Relaxed point defects in PN5S3F2 (R3m)

Each is one defect in a periodic cell, named by the atoms that it adds and removes. Nearby atoms may have rearranged, and its site needn't be the most stable one. Unless it was free, the lattice is the bulk crystal's, which may come from another functional.

One interstitial Li atom (F12LiN30P6S18, charge +1), relaxed in HSE06:
67
Lattice="0 0 -10.0539 9.386 5.419 -3.3513 0 -10.838 -3.3513" pbc="T T T"
F 7.298 -6.614 -15.345
S 5.737 -3.464 -14.12
S 4.229 -6.82 -12.732
S 8.173 -0.206 -12.71
F 9.356 -3.77 -12.534
F 7.978 -6.149 -12.417
N 5.482 -6.068 -12.082
F 0.231 -8.387 -11.855
N 4.66 -2.712 -11.788
N 8.277 -1.56 -11.795
P 6.796 -6.849 -11.733
N 3.363 -7.392 -11.397
N 8.229 0.917 -11.437
S 5.116 -1.367 -11.057
S 3.719 -3.721 -10.963
F 1.415 -0.666 -10.845
N 2.437 -2.938 -10.419
N 3.884 -0.655 -10.362
F 7.215 -6.563 -10.279
N 0.128 -5.44 -10.192
P 2.533 -1.402 -10.101
N 4.722 2.692 -10.147
Li 7.8 -0.846 -9.944
N 6.071 -1.932 -9.729
N 4.613 -4.096 -9.578
S 1.528 -5.727 -9.434
S 5.649 1.674 -9.325
S 5.814 -3.309 -9.078
N 1.53 -7.23 -8.918
F 2.049 -1.119 -8.668
N 6.887 2.452 -8.687
P 0.184 -7.872 -8.438
N 9.063 -0.114 -8.431
N 1.451 -4.757 -8.039
N 4.716 1.198 -8.002
S 4.328 -6.795 -7.725
S 0.202 -4.046 -7.527
S 3.562 2.045 -7.463
S 7.85 -0.219 -7.35
N 5.637 -6.077 -7.16
F 9.016 -3.794 -7.225
F 0.312 -8.45 -7.014
N 4.758 -2.667 -6.765
P 9.325 -2.443 -6.565
N 8.022 -1.578 -6.546
N 3.474 -7.302 -6.353
N 8.121 0.988 -6.231
S 3.801 -3.78 -6.1
S 5.133 -1.381 -5.87
S 3.546 -8.726 -5.793
F 1.338 -0.843 -5.765
N 2.476 -3.079 -5.543
N 3.805 -0.736 -5.277
P 2.5 -1.578 -5.085
N 4.735 2.68 -5.126
N 4.631 -4.293 -4.719
S 1.18 -5.813 -4.497
N 5.933 -2.02 -4.522
S 5.601 1.613 -4.296
F 8.122 4.447 -4.085
N 1.238 -7.277 -3.88
F 1.988 -1.452 -3.634
N 6.834 2.342 -3.59
P 6.874 3.892 -3.385
N 1.314 -4.775 -3.17
N 4.616 1.172 -2.993
S 0.161 -4.034 -2.497

One interstitial Li atom (F12LiN30P6S18, atomic moments summing to 0.6 μB), loosely relaxed in HSE06:
67
Lattice="0 0 -10.0539 9.386 5.419 -3.3513 0 -10.838 -3.3513" pbc="T T T"
F 7.123 -6.337 -15.383
S 5.777 -3.413 -14.153
S 4.422 -6.993 -12.802
S 7.999 -0.282 -12.763
F 9.268 -3.842 -12.496
N 5.62 -6.165 -12.14
N 7.998 -1.712 -12.072
F 0.214 -8.418 -11.965
N 4.683 -2.665 -11.789
P 9.321 -2.493 -11.771
Li 6.042 1.791 -11.718
N 3.458 -7.435 -11.484
N 7.979 0.812 -11.422
S 3.778 -3.762 -11.037
S 5.133 -1.38 -10.936
S 9.29 1.289 -10.769
S 3.607 -8.747 -10.717
F 1.382 -0.815 -10.665
N 2.489 -3.058 -10.398
F 9.29 -3.029 -10.329
F 7.214 -6.443 -10.166
N 3.866 -0.734 -10.212
N 0.017 -5.423 -10.119
P 2.549 -1.546 -9.986
N 4.999 2.447 -10.035
N 4.685 -4.239 -9.703
N 6.049 -2.006 -9.659
S 1.356 -5.735 -9.28
S 5.841 -3.423 -9.121
S 5.816 1.516 -8.994
F 8.131 4.546 -8.929
N 1.311 -7.23 -8.734
N 4.619 -8.041 -8.485
F 2.066 -1.366 -8.532
N 9.342 0.003 -8.425
N 7 2.382 -8.36
P 6.894 3.94 -8.25
N 1.203 -4.758 -7.909
N 4.775 1.174 -7.75
S 4.146 -6.691 -7.7
F 7.997 -6.17 -7.455
S 8.035 -0.307 -7.539
N 5.496 -5.899 -7.29
N 8.112 -1.785 -6.943
P 6.724 -6.72 -6.786
N 4.708 -2.717 -6.797
N 3.467 -7.2 -6.292
N 8.171 0.701 -6.195
S 3.282 -8.757 -6
S 3.734 -3.745 -6.035
S 5.18 -1.406 -5.995
F 1.429 -0.688 -5.732
N 2.472 -2.961 -5.443
N 3.912 -0.674 -5.367
P 2.586 -1.444 -5.063
N 4.612 -4.224 -4.666
N 6.016 -2.009 -4.651
S 1.389 -5.671 -4.382
S 5.489 1.732 -4.308
F 0.097 -9.255 -4.059
N 1.424 -7.133 -3.749
F 2.144 -1.225 -3.602
N 6.682 2.556 -3.492
P 0.114 -7.891 -3.359
N 1.399 -4.637 -3.033
N 4.599 1.219 -3.024
S 0.115 -4.119 -2.39

One interstitial Li atom (F12LiN30P6S18, charge -1, atomic moments summing to 1.3 μB), relaxed in HSE06:
67
Lattice="0 0 -10.0539 9.386 5.419 -3.3513 0 -10.838 -3.3513" pbc="T T T"
S 5.717 -3.348 -13.967
S 4.246 -6.777 -12.752
S 8.145 -0.152 -12.715
F 9.343 -3.815 -12.603
N 5.53 -6.05 -12.14
F 0.393 -8.617 -11.97
F 7.312 4.162 -12.013
N 8.255 -1.597 -11.915
N 4.655 -2.719 -11.8
P 6.774 -6.895 -11.707
N 3.386 -7.315 -11.41
N 8.136 0.876 -11.437
S 5.124 -1.344 -11.099
S 3.802 -3.764 -10.899
S 3.482 -8.732 -10.84
F 1.316 -0.776 -10.622
N 3.822 -0.61 -10.49
F 7.178 -6.587 -10.251
N 2.505 -2.975 -10.333
N 0.125 -5.354 -10.183
N 4.705 2.716 -10.16
Li 7.786 -0.709 -10.08
P 2.58 -1.446 -10.04
N 6.058 -1.776 -9.799
N 4.726 -4.107 -9.59
S 1.513 -5.673 -9.393
S 6.094 -3.334 -9.351
S 5.569 1.655 -9.323
N 1.509 -7.261 -9.06
F 8.015 4.552 -9.025
F 2.247 -1.145 -8.553
N 6.776 2.396 -8.58
N 4.666 -8.08 -8.494
P 0.169 -7.877 -8.547
N 8.908 -0.222 -8.365
N 4.573 1.188 -8.039
N 1.39 -4.921 -7.93
S 4.229 -6.75 -7.696
S 0.182 -3.928 -7.64
F 7.986 -6.21 -7.466
F 9.227 -3.89 -7.396
S 7.75 -0.46 -7.258
F 0.316 -8.461 -7.113
N 5.507 -6.1 -6.997
N 4.713 -2.639 -6.643
N 8.044 -1.838 -6.504
N 3.32 -7.33 -6.385
N 7.976 0.712 -6.097
S 3.789 -3.74 -5.939
S 3.524 -8.731 -5.81
S 5.073 -1.342 -5.785
F 1.276 -0.861 -5.713
S 9.371 1.229 -5.73
N 2.493 -3.037 -5.305
N 3.733 -0.633 -5.256
P 2.466 -1.511 -4.987
N 4.68 -4.247 -4.59
S 1.054 -5.785 -4.495
N 5.833 -1.901 -4.397
S 5.576 1.689 -4.361
N 1.264 -7.251 -3.891
N 6.874 2.412 -3.781
F 1.941 -1.28 -3.549
P 6.819 3.929 -3.402
P 0.027 -7.993 -3.275
N 1.167 -4.77 -3.155
N 4.682 1.269 -2.994

One interstitial Li atom (F12LiN30P6S18, charge -2, atomic moments summing to 0.6 μB), loosely relaxed in HSE06:
67
Lattice="0 0 -10.0539 9.386 5.419 -3.3513 0 -10.838 -3.3513" pbc="T T T"
F 7.334 -6.3 -15.71
S 5.817 -3.396 -14.156
N 9.378 0.027 -13.429
S 4.505 -6.97 -12.725
S 7.94 -0.233 -12.729
N 5.703 -5.976 -12.298
F 9.312 -3.845 -12.238
N 7.982 -1.713 -12.07
F 0.036 -8.638 -11.881
P 7.008 -6.652 -11.753
N 4.659 -2.622 -11.788
Li 5.984 1.891 -11.761
P 9.322 -2.407 -11.669
N 7.836 0.829 -11.472
N 3.692 -7.332 -11.318
S 3.744 -3.714 -11.039
S 9.195 1.551 -10.963
S 5.147 -1.354 -10.928
F 7.563 -5.848 -10.561
S 3.793 -8.639 -10.499
F 1.398 -0.739 -10.543
N 2.477 -2.99 -10.379
F 9.269 -2.827 -10.176
N 3.901 -0.702 -10.172
P 2.582 -1.496 -9.925
N 5.185 2.485 -9.894
N 4.658 -4.226 -9.731
N 6.05 -2.015 -9.655
F 8.151 4.513 -9.391
S 1.328 -5.635 -9.186
S 5.827 -3.437 -9.142
S 5.992 1.65 -8.765
N 1.303 -7.168 -8.684
N 4.6 -8.097 -8.52
F 2.15 -1.334 -8.45
N 9.368 -0.084 -8.242
N 7.019 2.675 -8.037
N 1.133 -4.719 -7.838
S 4.195 -6.721 -7.677
N 4.901 1.218 -7.615
N 5.601 -5.891 -7.541
S 8.036 -0.402 -7.417
P 6.81 -6.758 -7.058
N 8.048 -1.925 -6.905
N 4.664 -2.775 -6.785
S 3.312 -8.776 -6.132
N 3.922 -7.214 -6.143
S 3.757 -3.829 -5.974
S 5.113 -1.431 -6.02
N 8.117 0.525 -6.031
F 1.34 -0.883 -5.639
N 3.824 -0.687 -5.456
N 2.555 -3.061 -5.252
P 2.582 -1.521 -5.001
N 4.732 -4.306 -4.674
N 5.928 -1.973 -4.645
F 8.062 4.573 -4.484
S 5.505 1.641 -4.372
S 1.372 -5.734 -4.124
F 0.145 -9.304 -4.029
N 6.749 2.526 -3.695
F 2.203 -1.234 -3.534
N 1.358 -7.165 -3.402
P 0.053 -7.991 -3.233
N 4.695 1.142 -3.06
N 1.33 -4.634 -2.836
S 0.01 -4.218 -2.181
